Relaxed point defects in CaMg9Si10As20 (I-4)

Each is one defect in a periodic cell, named by the atoms that it adds and removes. Nearby atoms may have rearranged, and its site needn't be the most stable one. Unless it was free, the lattice is the bulk crystal's, which may come from another functional.

One interstitial Mg atom (As40Ca2Mg19Si20, charge +1, atomic moments summing to 0.5 μB), relaxed in r2SCAN:
81
Lattice="0 0 10.564 0 -13.3916 0 13.3916 0 0" pbc="T T T"
Si 12.009 -9.175 0.039
Si 9.471 -1.324 0.008
Mg 8.022 -10.706 0.071
Mg 2.74 -8.103 0.081
Si 6.675 -6.687 0.08
Mg 10.62 -5.28 0.148
Mg 5.331 -2.687 0.092
Mg 0.633 -1.839 1.201
As 11.395 -0.61 1.23
As 2.103 -12.845 1.268
As 5.759 -11.333 1.272
As 10.293 -10.191 1.318
As 3.033 -3.17 1.311
As 7.623 -2.037 1.293
As 0.461 -8.538 1.352
As 12.914 -4.75 1.353
As 4.903 -7.458 1.455
As 8.429 -5.912 1.487
Si 10.832 -12.11 2.625
Mg 1.308 -10.709 2.606
Si 5.331 -9.472 2.639
Mg 9.411 -8.114 2.628
Mg 3.926 -5.258 2.581
Mg 6.739 -13.351 2.685
Si 13.37 -6.656 2.693
Si 7.981 -3.9 2.662
Si 2.879 -1.186 2.782
Mg 11.893 -2.731 2.883
As 7.328 -9.186 3.815
As 5.96 -4.131 3.8
As 1.911 -6.194 3.949
As 8.924 -12.637 3.975
As 12.658 -11.572 4.013
As 3.411 -9.868 3.964
As 11.458 -7.168 3.979
As 0.835 -1.755 3.998
As 9.826 -3.55 4.11
As 4.667 -0.573 4.208
Ca 6.748 -6.631 4.799
Si 2.705 -8.002 5.235
Si 0.003 -13.371 5.346
Si 8.079 -10.822 5.275
Mg 12.032 -9.373 5.293
Si 10.687 -5.389 5.325
Mg 1.387 -4.007 5.273
Si 5.359 -2.508 5.345
Mg 9.413 -1.332 5.459
Mg 3.981 -11.876 5.557
As 0.88 -8.77 6.488
As 4.541 -7.291 6.512
As 12.538 -4.58 6.524
As 9.811 -9.868 6.568
As 8.891 -6.103 6.641
As 3.585 -3.484 6.59
As 6.301 -11.452 6.708
As 7.185 -1.899 6.7
As 1.74 -12.63 6.798
As 11.647 -0.737 6.789
Mg 10.598 -11.925 7.893
Si 1.321 -10.554 7.914
Mg 13.307 -6.734 7.852
Si 4.053 -5.432 7.882
Mg 2.782 -1.446 7.934
Si 6.725 -13.38 7.998
Mg 5.398 -9.316 7.951
Si 9.332 -7.99 7.969
Mg 7.985 -4.041 7.984
Si 12.042 -2.781 7.951
As 12.657 -10.713 9.019
As 2.137 -6.123 9.08
As 3.265 -10.248 9.231
As 0.676 -2.59 9.173
As 8.638 -12.896 9.305
As 7.463 -8.489 9.337
As 11.193 -7.384 9.306
As 5.878 -4.899 9.316
As 10.119 -3.169 9.258
As 4.805 -0.506 9.273
Ca 0.036 -13.265 9.49
Si 3.959 -12.104 10.533
Si 1.435 -4.386 10.505

One interstitial Si atom (As40Ca2Mg18Si21, charge +4), loosely relaxed in r2SCAN:
81
Lattice="0 0 10.564 0 -13.3916 0 13.3916 0 0" pbc="T T T"
Si 12.039 -9.238 0.029
Mg 8.059 -10.713 0.062
Mg 2.817 -8.208 0.128
Si 6.732 -6.748 0.095
Mg 10.658 -5.332 0.096
Mg 5.345 -2.689 0.081
Si 9.378 -1.335 0.065
As 2.176 -12.818 1.251
As 5.834 -11.349 1.287
As 10.307 -10.205 1.304
As 0.504 -8.533 1.348
As 12.905 -4.685 1.304
As 3.049 -3.132 1.266
As 11.205 -0.614 1.329
As 7.534 -2.111 1.36
As 5.009 -7.518 1.527
As 8.502 -6.031 1.516
Mg 3.623 -5.443 2.135
Si 10.778 -12.096 2.646
Mg 1.295 -10.744 2.604
Si 13.36 -6.593 2.557
Si 8.119 -3.991 2.602
Mg 6.733 -13.36 2.713
Si 5.4 -9.538 2.707
Mg 9.507 -8.24 2.713
Mg 12.061 -2.63 2.736
Si 2.637 -1.252 2.681
As 5.705 -4.009 3.616
As 8.905 -12.638 3.971
As 12.642 -11.584 3.994
As 3.404 -9.843 3.956
As 7.342 -9.203 3.955
As 11.599 -7.177 3.985
As 9.912 -3.582 4.031
As 4.509 -0.638 4.02
As 0.784 -1.778 4.075
As 1.91 -6.066 4.218
Ca 6.943 -6.529 4.343
Si 4.129 -5.256 5.023
Si 8.139 -10.883 5.326
Mg 12.095 -9.406 5.326
Si 2.648 -8.07 5.299
Si 10.653 -5.446 5.284
Si 5.426 -2.358 5.29
Si 13.367 -13.356 5.354
Mg 3.958 -11.92 5.435
Mg 9.473 -1.342 5.36
Mg 1.18 -3.735 5.745
As 4.561 -7.142 6.467
As 8.816 -6.198 6.525
As 6.291 -11.569 6.609
As 9.873 -9.933 6.618
As 12.378 -4.669 6.638
As 3.734 -3.555 6.613
As 7.255 -1.914 6.649
As 1.738 -12.535 6.695
As 0.873 -8.724 6.653
As 11.601 -0.725 6.76
Mg 5.537 -9.458 7.889
Si 9.348 -8.027 7.926
Mg 8.081 -4.088 7.904
Si 11.958 -2.751 7.914
Mg 2.724 -1.192 7.886
Mg 10.697 -11.959 8.023
Si 1.348 -10.596 7.976
Mg 13.386 -6.676 8.047
Si 6.748 -0.024 7.98
Si 4.109 -5.42 8.151
As 0.747 -2.617 8.785
As 12.819 -10.945 9.247
As 3.35 -10.246 9.187
As 4.828 -0.541 9.244
As 8.61 -12.926 9.322
As 7.478 -8.516 9.299
As 11.214 -7.458 9.286
As 10.104 -3.158 9.314
As 2.211 -5.985 9.413
As 6.019 -4.898 9.376
Ca 13.377 -0.174 10.058
Si 4.03 -12.103 10.542
Si 1.349 -4.058 10.509

One interstitial Si atom (As40Ca2Mg18Si21, charge +3, atomic moments summing to 0.5 μB), loosely relaxed in r2SCAN:
81
Lattice="0 0 10.564 0 -13.3916 0 13.3916 0 0" pbc="T T T"
Mg 8.063 -10.699 0.049
Si 12.043 -9.263 0.007
Si 1.339 -4.102 0.014
Si 9.371 -1.336 0.027
Mg 2.763 -8.147 0.139
Si 6.72 -6.724 0.101
Mg 10.663 -5.318 0.098
Mg 5.343 -2.667 0.05
As 2.217 -12.785 1.283
As 5.832 -11.324 1.265
As 10.308 -10.223 1.287
As 0.47 -8.573 1.346
As 3.089 -3.156 1.272
As 7.542 -2.098 1.324
As 12.901 -4.763 1.352
As 11.154 -0.628 1.357
As 4.971 -7.488 1.494
As 8.488 -5.989 1.512
Mg 3.819 -5.333 2.376
Mg 1.308 -10.725 2.633
Mg 9.483 -8.222 2.637
Si 13.329 -6.682 2.637
Si 8.151 -3.942 2.621
Mg 6.745 -13.351 2.676
Si 10.757 -12.099 2.662
Si 5.382 -9.503 2.671
Mg 12.083 -2.66 2.703
Si 2.647 -1.264 2.651
As 5.886 -4.048 3.728
As 7.351 -9.22 3.879
As 8.889 -12.643 3.998
As 12.637 -11.593 3.997
As 3.423 -9.843 3.957
As 11.485 -7.218 3.992
As 1.879 -6.148 4.014
As 9.973 -3.573 4.038
As 0.792 -1.775 4.033
As 4.526 -0.658 3.977
Ca 7.035 -6.568 4.452
Si 4.248 -5.258 5.114
Si 2.634 -8.04 5.244
Si 13.384 -13.37 5.345
Si 8.108 -10.861 5.316
Mg 12.06 -9.415 5.327
Si 10.694 -5.436 5.309
Si 5.402 -2.363 5.297
Mg 3.968 -11.945 5.401
Mg 1.233 -3.921 5.427
Mg 9.476 -1.364 5.37
As 4.534 -7.183 6.526
As 6.266 -11.538 6.614
As 9.841 -9.935 6.622
As 0.876 -8.743 6.601
As 8.871 -6.149 6.598
As 12.464 -4.647 6.617
As 3.659 -3.531 6.643
As 1.766 -12.56 6.682
As 7.229 -1.896 6.655
As 11.627 -0.752 6.743
Si 1.352 -10.605 7.94
Mg 5.5 -9.451 7.941
Si 9.354 -8.024 7.943
Mg 8.049 -4.056 7.929
Si 12.013 -2.756 7.927
Mg 2.667 -1.243 7.931
Mg 10.683 -11.993 7.965
Mg 13.363 -6.702 7.991
Si 6.726 -0.002 7.975
Si 4.065 -5.418 8.152
As 0.691 -2.53 9.001
As 12.781 -10.927 9.149
As 3.312 -10.221 9.214
As 4.801 -0.522 9.23
As 8.605 -12.911 9.298
As 7.477 -8.496 9.308
As 11.213 -7.459 9.295
As 10.115 -3.16 9.285
As 2.147 -5.976 9.364
As 5.984 -4.891 9.368
Ca 13.355 -0.064 10.193
Si 4.031 -12.081 10.53

As in place of one Ca atom (As41CaMg18Si20, charge +3), loosely relaxed in r2SCAN:
80
Lattice="0 0 10.564 0 -13.3916 0 13.3916 0 0" pbc="T T T"
Mg 7.958 -10.708 0.059
Si 12.066 -9.417 0.107
Si 1.317 -3.974 0.093
Mg 5.426 -2.686 0.076
As 2.108 -12.788 1.321
As 5.674 -11.321 1.322
As 10.231 -10.163 1.346
As 0.51 -8.583 1.303
As 4.871 -7.452 1.31
As 8.511 -5.935 1.309
As 12.874 -4.802 1.302
As 3.14 -3.216 1.339
As 7.722 -2.058 1.334
As 11.265 -0.591 1.323
Mg 6.686 -13.384 2.602
Si 5.293 -9.379 2.619
Mg 9.386 -8.023 2.647
Si 13.383 -6.692 2.642
Mg 3.98 -5.365 2.633
Si 8.09 -4.004 2.619
Si 10.752 -12.02 2.668
Mg 1.303 -10.617 2.709
Mg 12.063 -2.772 2.705
Si 2.615 -1.361 2.665
As 7.284 -9.066 3.836
As 6.075 -4.305 3.807
As 8.83 -12.616 3.92
As 4.539 -0.764 3.915
As 12.632 -11.574 3.984
As 3.428 -9.834 4.008
As 11.488 -7.149 3.967
As 1.888 -6.25 3.968
As 9.948 -3.564 4.017
As 0.735 -1.818 3.979
Si 8.047 -10.791 5.229
Mg 1.377 -4.028 5.249
Si 5.335 -2.585 5.218
Mg 4.028 -12.007 5.3
Mg 12.009 -9.358 5.259
Si 2.589 -8.054 5.331
Ca 6.693 -6.673 5.27
Si 10.792 -5.345 5.332
Mg 9.361 -1.373 5.297
Si 13.385 0.001 5.279
As 9.827 -9.949 6.544
As 3.556 -3.432 6.541
As 1.815 -12.64 6.57
As 6.242 -11.494 6.593
As 0.764 -8.837 6.642
As 12.618 -4.551 6.628
As 7.141 -1.889 6.578
As 11.568 -0.742 6.581
As 4.32 -7.295 6.721
As 9.066 -6.085 6.738
Mg 2.772 -1.31 7.847
Si 6.692 -13.388 7.913
Mg 10.62 -12.064 7.851
Si 1.36 -10.761 7.889
Mg 5.369 -9.39 7.912
Si 9.376 -8.085 7.936
Si 4.007 -5.292 7.933
Mg 8.022 -3.983 7.915
Si 12.022 -2.63 7.883
Mg 13.39 -6.692 7.955
As 8.585 -12.879 9.247
As 12.794 -11.275 9.243
As 3.223 -10.245 9.205
As 11.323 -7.72 9.225
As 2.068 -5.682 9.229
As 5.935 -4.873 9.247
As 10.17 -3.149 9.213
As 0.596 -2.133 9.222
As 7.454 -8.514 9.25
As 4.804 -0.519 9.257
Si 3.973 -12.07 10.453
Mg 2.682 -7.973 10.491
Mg 10.703 -5.43 10.489
Si 9.422 -1.316 10.455
As 0.007 -13.39 10.556
Si 6.692 -6.693 10.56

As in place of one Ca atom (As41CaMg18Si20, charge -1), loosely relaxed in r2SCAN:
80
Lattice="0 0 10.564 0 -13.3916 0 13.3916 0 0" pbc="T T T"
Si 12.059 -9.259 0.005
Mg 2.734 -8.1 0.03
Si 6.694 -6.698 0.001
Mg 10.671 -5.303 0.044
As 13.332 -12.705 0.323
As 11.158 -0.496 1.203
As 2.447 -12.796 1.345
As 5.942 -11.281 1.257
As 10.291 -10.119 1.323
As 0.496 -8.6 1.321
As 12.924 -4.84 1.327
As 3.131 -3.323 1.302
As 7.539 -2.099 1.286
As 4.922 -7.491 1.368
As 8.469 -5.922 1.373
Mg 1.131 -10.865 2.462
Mg 12.105 -2.619 2.461
Si 10.727 -12.055 2.638
Si 5.349 -9.456 2.626
Mg 9.4 -8.047 2.645
Mg 3.985 -5.383 2.645
Si 8.029 -3.961 2.643
Si 2.699 -1.379 2.587
Si 13.389 -6.718 2.651
Mg 6.698 -0.002 2.651
As 3.343 -9.883 3.853
As 7.318 -9.107 3.872
As 6.054 -4.312 3.882
As 10.015 -3.539 3.892
As 0.762 -1.794 3.897
As 8.841 -12.612 3.973
As 12.587 -11.602 4.04
As 11.498 -7.188 3.99
As 1.886 -6.238 3.983
As 4.549 -0.823 3.951
Mg 3.945 -12.028 5.24
Ca 6.717 -6.702 5.167
Mg 1.372 -3.972 5.245
Si 8.048 -10.817 5.281
Mg 12.018 -9.402 5.324
Si 2.625 -8.091 5.251
Si 10.819 -5.317 5.271
Si 5.319 -2.597 5.294
Mg 9.445 -1.396 5.285
Si 0.004 -0.026 5.301
As 1.817 -12.685 6.64
As 6.19 -11.511 6.567
As 9.82 -9.966 6.632
As 0.842 -8.862 6.607
As 4.379 -7.326 6.606
As 9.045 -6.06 6.615
As 12.616 -4.56 6.614
As 3.53 -3.417 6.648
As 7.186 -1.907 6.559
As 11.616 -0.82 6.643
Mg 10.71 -12.118 7.912
Si 1.38 -10.75 7.923
Mg 5.364 -9.393 7.902
Si 9.397 -8.001 7.91
Mg 0.022 -6.709 7.912
Si 3.977 -5.391 7.904
Mg 8.026 -4.009 7.905
Si 6.681 -0.021 7.88
Si 12.103 -2.701 8.004
Mg 2.538 -1.382 8.104
As 8.569 -12.911 9.202
As 12.762 -11.034 9.181
As 7.474 -8.479 9.208
As 5.917 -4.921 9.2
As 10.106 -3.142 9.231
As 4.801 -0.535 9.199
As 3.292 -10.295 9.251
As 11.262 -7.475 9.252
As 2.135 -5.931 9.263
As 0.468 -2.192 9.506
Si 4.163 -12.102 10.521
Mg 8.122 -10.668 10.525
Si 1.325 -4.109 10.53
Si 9.327 -1.324 10.52
Mg 5.331 -2.73 10.561

As in place of one Ca atom (As41CaMg18Si20, charge -3), relaxed in r2SCAN:
80
Lattice="0 0 10.564 0 -13.3916 0 13.3916 0 0" pbc="T T T"
Si 4.152 -12.13 0.048
Si 6.692 -6.72 0.007
Mg 10.656 -5.206 0.105
Si 9.372 -1.292 0.05
As 11.276 -0.409 1.08
As 0.425 -8.581 1.249
As 2.384 -12.986 1.309
As 5.955 -11.326 1.325
As 4.891 -7.523 1.327
As 3.158 -3.396 1.322
As 7.533 -2.118 1.31
As 10.219 -10.074 1.408
As 8.469 -5.939 1.398
As 12.928 -4.783 1.364
Mg 1.139 -10.907 2.184
Mg 12.121 -2.498 2.423
Si 10.733 -12.08 2.6
Si 5.308 -9.468 2.621
Si 13.378 -6.713 2.633
Si 2.765 -1.453 2.634
Mg 4.003 -5.445 2.662
Si 8.035 -3.977 2.665
Mg 6.718 -0.034 2.71
Mg 9.385 -8.031 2.765
As 3.288 -9.887 3.799
As 12.646 -11.599 3.928
As 7.239 -9.083 3.902
As 6.071 -4.347 3.914
As 10.044 -3.542 3.879
As 0.793 -1.832 3.918
As 8.867 -12.596 3.983
As 11.54 -7.224 4.046
As 1.89 -6.269 3.969
As 4.579 -0.866 4.017
Mg 3.894 -12.017 5.209
Si 8.004 -10.804 5.267
Si 2.558 -8.138 5.279
Ca 6.708 -6.705 5.284
Si 10.861 -5.317 5.272
Mg 1.378 -4.01 5.255
Si 5.349 -2.637 5.342
Mg 9.461 -1.4 5.28
Si 0.038 -0.013 5.271
Mg 12.126 -9.489 5.435
As 6.158 -11.544 6.549
As 1.813 -12.678 6.626
As 9.786 -9.977 6.586
As 4.342 -7.351 6.613
As 9.071 -6.031 6.607
As 7.215 -1.929 6.6
As 11.635 -0.822 6.624
As 0.923 -9.003 6.749
As 12.63 -4.573 6.65
As 3.542 -3.442 6.671
Mg 10.561 -12.196 7.917
Mg 5.403 -9.405 7.879
Si 9.417 -7.983 7.903
Mg 0.011 -6.809 7.901
Si 3.967 -5.42 7.918
Si 6.648 -0.04 7.907
Mg 8.076 -4.009 7.956
Si 12.152 -2.68 8.025
Mg 2.523 -1.359 8.066
Si 1.356 -11.018 8.325
As 12.317 -10.604 8.776
As 7.488 -8.479 9.191
As 5.929 -4.941 9.199
As 4.771 -0.55 9.226
As 8.499 -12.931 9.268
As 3.434 -10.326 9.262
As 11.19 -7.331 9.299
As 2.107 -5.926 9.268
As 10.138 -3.081 9.259
As 0.495 -2.132 9.531
As 0.394 -12.127 10.185
Si 11.908 -9.197 10.544
Mg 2.701 -8.151 10.528
Si 1.321 -4.083 10.533
Mg 8.104 -10.662 10.556
Mg 5.331 -2.746 10.562

As in place of one Ca atom (As41CaMg18Si20, charge +2, atomic moments summing to 0.5 μB), relaxed in r2SCAN:
80
Lattice="0 0 10.564 0 -13.3916 0 13.3916 0 0" pbc="T T T"
Mg 7.998 -10.701 0.029
Mg 5.396 -2.698 0.03
As 0.013 -0.003 0.01
Si 12.075 -9.409 0.071
Si 1.322 -3.994 0.066
As 2.189 -12.784 1.342
As 5.748 -11.305 1.31
As 10.248 -10.163 1.335
As 0.507 -8.594 1.307
As 4.887 -7.46 1.316
As 8.507 -5.931 1.313
As 12.886 -4.802 1.308
As 3.144 -3.233 1.329
As 7.646 -2.083 1.313
As 11.203 -0.606 1.347
Mg 6.695 -13.39 2.612
Si 5.325 -9.386 2.622
Mg 9.394 -8.03 2.633
Si 13.389 -6.697 2.638
Mg 3.994 -5.366 2.634
Si 8.068 -4.002 2.621
Si 10.736 -12.036 2.662
Mg 1.322 -10.647 2.691
Mg 12.066 -2.751 2.689
Si 2.647 -1.358 2.655
As 6.082 -4.331 3.845
As 8.83 -12.611 3.94
As 7.303 -9.058 3.854
As 4.555 -0.783 3.932
As 12.632 -11.586 3.967
As 3.442 -9.839 3.992
As 11.492 -7.159 3.963
As 1.895 -6.248 3.961
As 9.95 -3.565 3.995
As 0.754 -1.816 3.964
Si 8.053 -10.79 5.243
Mg 1.383 -4.02 5.247
Si 5.341 -2.6 5.236
Mg 4.029 -12.014 5.297
Mg 12.017 -9.376 5.253
Si 2.595 -8.061 5.313
Ca 6.706 -6.687 5.307
Si 10.8 -5.343 5.315
Mg 9.374 -1.379 5.295
Si 0.001 -0.004 5.274
As 1.817 -12.636 6.571
As 6.242 -11.49 6.596
As 9.837 -9.952 6.559
As 0.778 -8.841 6.626
As 12.62 -4.554 6.615
As 3.558 -3.436 6.561
As 7.153 -1.896 6.583
As 11.579 -0.755 6.583
As 4.318 -7.307 6.707
As 9.086 -6.078 6.73
Si 6.698 -13.39 7.911
Mg 10.646 -12.071 7.862
Si 1.36 -10.753 7.894
Mg 5.36 -9.393 7.92
Si 9.397 -8.072 7.935
Mg 0.001 -6.697 7.942
Si 3.995 -5.319 7.93
Mg 8.035 -3.985 7.923
Si 12.034 -2.645 7.892
Mg 2.75 -1.315 7.861
As 8.593 -12.892 9.242
As 12.795 -11.239 9.218
As 3.232 -10.255 9.22
As 7.463 -8.507 9.233
As 11.317 -7.668 9.245
As 2.079 -5.738 9.245
As 5.933 -4.892 9.226
As 10.166 -3.143 9.227
As 0.602 -2.173 9.208
As 4.805 -0.508 9.244
Si 4.01 -12.069 10.486
Mg 2.693 -7.998 10.515
Mg 10.702 -5.405 10.51
Si 9.392 -1.325 10.492
Si 6.698 -6.697 10.556

As in place of one Ca atom (As41CaMg18Si20, charge -2, atomic moments summing to 0.5 μB), loosely relaxed in r2SCAN:
80
Lattice="0 0 10.564 0 -13.3916 0 13.3916 0 0" pbc="T T T"
Si 4.1 -12.102 0.035
Mg 8.069 -10.663 -0.001
Si 6.699 -6.705 0.003
Mg 5.336 -2.724 0.002
Si 9.367 -1.299 0.035
Si 11.934 -9.218 0.067
Mg 10.649 -5.244 0.069
As 11.264 -0.414 1.086
As 2.25 -12.843 1.288
As 5.902 -11.319 1.331
As 0.456 -8.618 1.316
As 4.894 -7.501 1.319
As 3.138 -3.327 1.311
As 7.548 -2.119 1.31
As 10.195 -10.074 1.418
As 8.471 -5.935 1.399
As 12.913 -4.827 1.351
Mg 12.066 -2.546 2.414
Si 10.71 -12.077 2.603
Mg 1.295 -10.779 2.584
Si 5.352 -9.426 2.621
Mg 4.004 -5.394 2.642
Si 2.672 -1.389 2.598
Si 0.004 -6.721 2.665
Si 8.031 -3.976 2.67
Mg 6.716 -0.037 2.679
Mg 9.394 -8.008 2.771
As 3.406 -9.835 3.903
As 7.277 -9.07 3.92
As 6.068 -4.348 3.916
As 10.026 -3.543 3.905
As 0.737 -1.847 3.89
As 4.551 -0.858 3.937
As 8.851 -12.619 3.981
As 12.605 -11.614 3.952
As 1.908 -6.241 3.974
As 11.542 -7.206 4.058
Mg 4.006 -12.026 5.185
Si 0.015 -0.039 5.246
Si 8.04 -10.809 5.276
Si 2.579 -8.089 5.302
Ca 6.714 -6.695 5.295
Si 10.857 -5.309 5.297
Mg 1.369 -3.996 5.254
Si 5.323 -2.615 5.305
Mg 9.444 -1.4 5.308
Mg 12.101 -9.465 5.401
As 1.873 -12.725 6.477
As 6.195 -11.524 6.576
As 9.817 -9.987 6.618
As 4.356 -7.327 6.64
As 9.081 -6.052 6.636
As 3.536 -3.436 6.646
As 7.177 -1.909 6.589
As 11.629 -0.803 6.636
As 0.915 -9.009 6.698
As 12.639 -4.577 6.665
Mg 5.355 -9.405 7.896
Si 9.415 -8.011 7.924
Mg 0.02 -6.826 7.898
Si 3.974 -5.393 7.923
Mg 8.051 -4.003 7.93
Si 6.643 -0.029 7.924
Mg 10.614 -12.173 7.972
Si 12.119 -2.678 8.009
Mg 2.544 -1.358 8.008
Si 1.378 -11.088 8.145
As 12.467 -10.638 8.879
As 7.465 -8.483 9.195
As 5.926 -4.92 9.208
As 10.119 -3.094 9.244
As 4.749 -0.531 9.239
As 8.507 -12.921 9.273
As 3.324 -10.333 9.259
As 11.221 -7.402 9.307
As 2.107 -5.909 9.26
As 0.519 -2.181 9.467
As 0.402 -12.538 9.898
Mg 2.687 -8.126 10.533
Si 1.32 -4.102 10.554

As in place of one Mg atom (As41Ca2Mg17Si20, charge +3), loosely relaxed in r2SCAN:
80
Lattice="0 0 10.564 0 -13.3916 0 13.3916 0 0" pbc="T T T"
Si 4.121 -12.076 0.01
Mg 10.748 -5.361 0.034
Si 6.697 -6.639 0.06
As 5.348 -2.699 0.061
Ca 13.063 -13.372 0.781
As 2.363 -12.78 1.308
As 5.915 -11.254 1.255
As 10.239 -10.165 1.253
As 0.527 -8.643 1.283
As 4.89 -7.492 1.306
As 13.014 -4.818 1.33
As 3.181 -3.259 1.304
As 7.68 -1.986 1.342
As 8.504 -5.901 1.365
As 10.444 -0.879 1.747
Mg 1.446 -10.679 2.639
Si 5.389 -9.401 2.634
Mg 9.417 -8.077 2.629
Si 0.051 -6.753 2.615
Mg 3.996 -5.437 2.627
Si 2.79 -1.247 2.62
Mg 6.694 -13.263 2.705
Si 10.532 -12.023 2.683
Si 8.029 -4.011 2.669
Mg 12.02 -2.865 2.687
As 12.615 -11.67 3.779
As 6.016 -4.288 3.821
As 0.774 -1.786 3.765
As 7.339 -9.072 3.891
As 11.521 -7.196 3.924
As 3.492 -9.812 3.997
As 1.906 -6.245 3.97
As 9.937 -3.61 4.019
As 4.605 -0.753 3.995
As 8.768 -12.55 4.123
Mg 12.049 -9.441 5.192
Ca 6.721 -6.664 5.173
Mg 1.356 -3.977 5.156
Si 0.018 -0.026 5.197
Mg 4.013 -11.977 5.331
Si 2.636 -8.038 5.325
Si 10.808 -5.397 5.298
Si 5.329 -2.582 5.261
Mg 9.435 -1.385 5.278
Si 8.017 -10.74 5.385
As 1.803 -12.642 6.541
As 7.188 -1.921 6.534
As 11.625 -0.785 6.541
As 9.855 -9.921 6.618
As 0.815 -8.878 6.603
As 12.633 -4.565 6.555
As 3.502 -3.363 6.554
As 6.19 -11.478 6.71
As 4.389 -7.246 6.688
As 9.06 -6.108 6.66
Mg 10.807 -12.034 7.847
Mg 8.099 -3.98 7.837
Si 1.301 -10.792 7.928
Mg 0 -6.717 7.883
Si 3.912 -5.267 7.882
Si 12.11 -2.673 7.879
Mg 2.525 -1.349 7.941
Si 6.76 -0.06 7.881
Mg 5.347 -9.329 7.962
Si 9.451 -8.002 7.955
As 8.643 -12.878 9.143
As 3.283 -10.374 9.17
As 7.455 -8.354 9.189
As 2.1 -5.819 9.24
As 5.912 -4.78 9.199
As 10.184 -3.206 9.161
As 4.798 -0.608 9.213
As 12.835 -11.259 9.315
As 11.328 -7.562 9.298
As 0.474 -2.113 9.371
Si 9.358 -1.361 10.304
Mg 8.046 -10.625 10.454
Si 12.104 -9.405 10.544
Mg 2.713 -8.098 10.484
Si 1.315 -3.996 10.473

As in place of one Mg atom (As41Ca2Mg17Si20, charge +1), relaxed in r2SCAN:
80
Lattice="0 0 10.564 0 -13.3916 0 13.3916 0 0" pbc="T T T"
Si 12.108 -9.39 0.003
Mg 10.733 -5.352 0.008
Ca 13.192 -13.365 0.644
As 7.364 -2.159 1.227
As 2.42 -12.741 1.339
As 5.908 -11.22 1.28
As 10.27 -10.158 1.307
As 0.508 -8.615 1.335
As 4.921 -7.497 1.304
As 8.504 -5.954 1.307
As 12.979 -4.784 1.315
As 3.222 -3.256 1.329
As 10.668 -0.812 1.606
Mg 6.664 -13.353 2.601
Si 10.579 -12.082 2.647
Mg 9.41 -8.055 2.633
Si 0.034 -6.698 2.625
Mg 4.06 -5.414 2.634
Si 7.948 -4.066 2.612
Si 2.82 -1.253 2.614
Mg 1.432 -10.683 2.65
Si 5.39 -9.378 2.65
Mg 12.028 -2.804 2.703
As 12.624 -11.682 3.788
As 0.817 -1.781 3.807
As 7.328 -8.997 3.917
As 11.517 -7.161 3.927
As 1.923 -6.218 3.947
As 8.75 -12.559 4.025
As 3.482 -9.822 3.992
As 6.055 -4.395 3.96
As 9.888 -3.593 3.955
As 4.628 -0.796 4.02
Mg 12.036 -9.448 5.13
Mg 1.414 -3.959 5.216
Si 0.024 -0.019 5.216
Mg 4.016 -12.003 5.318
Si 8.025 -10.738 5.312
Si 2.591 -8.05 5.286
Si 10.792 -5.358 5.273
Si 5.361 -2.612 5.312
Mg 9.392 -1.375 5.263
Ca 6.729 -6.707 5.437
As 12.616 -4.522 6.541
As 11.608 -0.775 6.546
As 1.797 -12.608 6.563
As 6.211 -11.454 6.635
As 9.886 -9.965 6.563
As 0.759 -8.85 6.556
As 3.554 -3.382 6.649
As 7.185 -1.902 6.621
As 4.299 -7.304 6.686
As 9.135 -6.095 6.723
Si 6.706 -13.369 7.899
Mg 10.769 -12.056 7.893
Si 1.293 -10.722 7.916
Mg 5.326 -9.366 7.949
Si 9.484 -8.064 7.931
Mg 13.379 -6.689 7.868
Si 3.958 -5.348 7.918
Mg 8.073 -4.014 7.905
Si 12.083 -2.653 7.91
Mg 2.614 -1.28 7.973
As 8.618 -12.918 9.194
As 3.202 -10.18 9.216
As 7.517 -8.55 9.16
As 2.08 -5.801 9.247
As 5.979 -5.048 9.165
As 10.153 -3.173 9.214
As 4.759 -0.328 9.205
As 12.828 -11.216 9.291
As 11.333 -7.571 9.297
As 0.525 -2.128 9.325
As 5.283 -2.742 10.352
Si 9.23 -1.398 10.449
Si 4.1 -11.913 10.535
Mg 8.097 -10.705 10.524
Si 6.745 -6.805 10.545
Si 1.346 -3.975 10.514
Mg 2.678 -7.996 10.56
